Relaxed structures from a DFT study of Ti on Si's site next to a vacancy of N in Si3N4 (P63/m); on the N site with 3 Si at 1.73 Å

They can include metastable forms, forms that only their symmetry keeps from distorting, and reference structures, such as a clean host or a free molecule. Many lattices were held, and may come from another functional. Learned potentials proposed many of the starting structures, and made any amorphous part.

A supercell with the defect (95 N, 71 Si and 1 Ti atoms, charge -1), relaxed in r2SCAN:
167
Lattice="0 -13.173 0 11.4082 -6.5865 0 -3.8027 6.5865 11.6245" pbc="T T T"
N 8.649 -15.372 0.727
Si 5.33 -14.81 0.726
Si 10.028 -14.332 0.728
N 5.2 -13.004 0.727
N 1.378 -11.181 0.724
N 8.96 -11.214 0.73
Si -0.209 -10.49 0.722
Si 7.38 -10.499 0.73
N 0.008 -8.773 0.726
N 4.817 -8.758 0.725
N 7.59 -8.782 0.725
Si 1.598 -8.085 0.727
Si 9.183 -8.109 0.725
Si 6.215 -7.727 0.724
N 1.418 -6.362 0.727
N 9.018 -6.383 0.725
N 5.223 -4.584 0.725
Ti 3.486 -3.44 0.725
N 0.934 -2.159 0.727
Si 2.42 -1.169 0.725
N 10.398 -17.59 2.174
Si 7.832 -15.852 2.184
N 6.285 -15.107 2.196
N 2.359 -13.358 2.178
N 9.99 -13.385 2.183
Si 5.177 -12.04 2.164
Si 9.801 -11.661 2.18
Si 2.208 -11.642 2.174
N 3.804 -10.977 2.177
N 6.576 -11.002 2.182
Si 4.013 -9.261 2.178
N 10.002 -8.567 2.187
N 2.43 -8.549 2.18
N 6.197 -6.786 2.181
Si 1.383 -5.411 2.19
Si 8.987 -5.431 2.18
Si 6.002 -5.047 2.152
N -0.026 -4.398 2.185
N 7.62 -4.392 2.206
Si 0.179 -2.683 2.182
N 2.709 -4.347 2.281
N 3.812 -2.193 3.538
N 8.643 -15.358 3.645
Si 5.416 -14.686 3.615
Si 10.031 -14.33 3.638
N 5.207 -12.965 3.635
N 1.379 -11.191 3.632
N 8.968 -11.212 3.638
Si -0.208 -10.499 3.624
Si 7.384 -10.502 3.632
N 0.004 -8.783 3.634
N 4.816 -8.759 3.633
N 7.592 -8.785 3.639
Si 1.593 -8.101 3.633
Si 9.182 -8.108 3.637
Si 6.217 -7.734 3.628
N 1.4 -6.384 3.641
N 9.018 -6.384 3.635
N 5.18 -4.619 3.641
N 0.997 -2.16 3.631
Si 2.41 -1.153 3.605
Si 3.591 -3.923 3.654
Si 5.182 -12.018 5.082
Si 2.216 -11.659 5.076
N 3.804 -10.976 5.083
N 6.584 -10.999 5.089
Si 4.012 -9.26 5.085
N 2.428 -8.553 5.088
N -1.404 -6.793 5.092
N 6.196 -6.792 5.088
Si 1.386 -5.426 5.088
Si 8.987 -5.431 5.083
Si -1.591 -5.068 5.085
Si 6.014 -5.066 5.085
N -0.001 -4.388 5.087
N 2.79 -4.406 5.118
N 7.607 -4.391 5.098
Si 0.204 -2.67 5.083
Si 7.817 -2.675 5.086
N -1.386 -1.976 5.089
N 6.23 -1.968 5.082
N 2.4 -0.214 5.072
N -1.015 2.173 5.073
N 8.62 -15.341 6.542
N 5.212 -12.968 6.536
N 1.382 -11.209 6.528
N 8.979 -11.21 6.54
Si -0.201 -10.503 6.52
Si 7.395 -10.501 6.539
N 4.819 -8.76 6.537
N 7.603 -8.784 6.542
Si 1.595 -8.101 6.542
Si 9.193 -8.104 6.541
Si -1.381 -7.743 6.546
Si 6.223 -7.741 6.539
N 1.408 -6.378 6.542
N 9.015 -6.38 6.537
N 5.183 -4.617 6.547
N 1.013 -2.17 6.536
N 3.803 -2.197 6.518
Si 5.394 -1.518 6.531
Si 2.42 -1.157 6.529
N 0.004 -8.783 6.553
Si 3.598 -3.915 6.555
Si 5.184 -12.019 7.99
N 3.804 -10.979 7.98
N 6.589 -11.002 7.991
Si 4.015 -9.263 7.993
N 2.428 -8.554 7.992
N -1.402 -6.799 8.002
N 6.199 -6.79 7.991
Si 1.379 -5.43 7.997
Si -1.591 -5.072 7.995
Si 6.017 -5.066 7.998
N -0.002 -4.389 7.99
N 2.781 -4.41 8
N 7.608 -4.386 7.998
Si 0.207 -2.672 7.99
Si 7.811 -2.668 7.995
N -1.376 -1.968 7.991
N 6.22 -1.975 7.986
N 2.396 -0.209 7.983
Si -2.415 1.161 7.991
Si 2.212 1.517 7.99
N -1.011 2.18 7.956
Si 7.395 -10.497 9.443
N 4.84 -8.773 9.433
N 7.608 -8.782 9.444
Si 6.227 -7.742 9.443
N 1.403 -6.378 9.444
N -2.426 -4.605 9.439
N 5.167 -4.623 9.447
N 1.013 -2.172 9.442
N 3.79 -2.199 9.433
Si -2.211 -1.515 9.445
Si 5.379 -1.522 9.437
Si 2.415 -1.149 9.444
N -2.402 0.203 9.438
N 5.215 0.202 9.439
N 1.377 1.966 9.434
Si -0.211 2.663 9.421
N -2.805 4.428 9.447
N 0.01 -8.779 9.535
Si 1.615 -8.098 9.46
Si -1.391 -7.74 9.47
Si 3.583 -3.916 9.454
N -1.093 2.24 10.793
Si 5.184 -12.018 10.894
N 3.817 -10.979 10.872
N 6.595 -11.003 10.895
Si 4.029 -9.266 10.894
N 2.482 -8.52 10.879
N -1.443 -6.771 10.896
N 6.187 -6.798 10.899
Si 1.374 -5.453 10.915
Si -1.595 -5.055 10.898
Si 5.999 -5.075 10.903
N 0 -4.391 10.898
N 2.773 -4.416 10.903
N 7.58 -4.397 10.898
Si 0.21 -2.675 10.898
Si 7.785 -2.681 10.896
N -1.373 -1.963 10.897
N 6.199 -1.98 10.888
N 2.395 -0.201 10.891
Si -2.419 1.177 10.889
Si 2.2 1.539 10.923
